Relaxed crystal structures

Tl2EuF8 (I4/mmm), relaxed in r2SCAN+rVV10:
{"group": "I4/mmm", "cell": {"a": 5.451, "c": 11.125}, "sites": [["Tl", "4d", 0, 0.5, 0.25], ["Eu", "2a", 0, 0, 0], ["F", "16m", 0.2413, 0.2413, 0.133]]}

Tl2CuF4 (I4/mmm), relaxed in r2SCAN+rVV10:
{"group": "I4/mmm", "cell": {"a": 4.153, "c": 13.336}, "sites": [["Cu", "2a", 0, 0, 0], ["F", "4c", 0, 0.5, 0], ["F", "4e", 0, 0, 0.1412], ["Tl", "4e", 0, 0, 0.3554]]}

Ni3Tl (I4/mmm), relaxed in r2SCAN+rVV10:
{"group": "I4/mmm", "cell": {"a": 3.437, "c": 20.163}, "sites": [["Ni", "2a", 0, 0, 0], ["Ni", "2b", 0, 0, 0.5], ["Ni", "8g", 0, 0.5, 0.0852], ["Tl", "4e", 0, 0, 0.1915]]}

Ti4Ni2Tl (I4/mmm), relaxed in r2SCAN+rVV10:
{"group": "I4/mmm", "cell": {"a": 3.062, "c": 23.333}, "sites": [["Tl", "2a", 0, 0, 0], ["Ti", "4e", 0, 0, 0.4105], ["Ti", "4e", 0, 0, 0.1682], ["Ni", "4e", 0, 0, 0.2802]]}

Mn3Ni6Tl (I4/mmm), relaxed in r2SCAN+rVV10:
{"group": "I4/mmm", "cell": {"a": 3.571, "c": 40.711}, "sites": [["Mn", "4c", 0, 0.5, 0], ["Ni", "4e", 0, 0, 0.0438], ["Ni", "4e", 0, 0, 0.4559], ["Ni", "8g", 0, 0.5, 0.0851], ["Mn", "4e", 0, 0, 0.1287], ["Mn", "4e", 0, 0, 0.3702], ["Ni", "8g", 0, 0.5, 0.1722], ["Tl", "4e", 0, 0, 0.2223]]}

Mn3Ni2Be4Tl (I4/mmm), relaxed in r2SCAN+rVV10:
{"group": "I4/mmm", "cell": {"a": 3.76, "c": 35.028}, "sites": [["Mn", "4c", 0, 0.5, 0], ["Be", "4e", 0, 0, 0.0434], ["Be", "4e", 0, 0, 0.4565], ["Ni", "8g", 0, 0.5, 0.077], ["Be", "4e", 0, 0, 0.1101], ["Be", "4e", 0, 0, 0.3893], ["Mn", "8g", 0, 0.5, 0.1555], ["Tl", "4e", 0, 0, 0.2227]]}

Mn3Ni4Be2Tl (I4/mmm), relaxed in r2SCAN+rVV10:
{"group": "I4/mmm", "cell": {"a": 3.634, "c": 38.325}, "sites": [["Mn", "4c", 0, 0.5, 0], ["Ni", "4e", 0, 0, 0.0461], ["Ni", "4e", 0, 0, 0.4538], ["Be", "8g", 0, 0.5, 0.0802], ["Ni", "4e", 0, 0, 0.1149], ["Ni", "4e", 0, 0, 0.385], ["Mn", "8g", 0, 0.5, 0.1606], ["Tl", "4e", 0, 0, 0.2236]]}
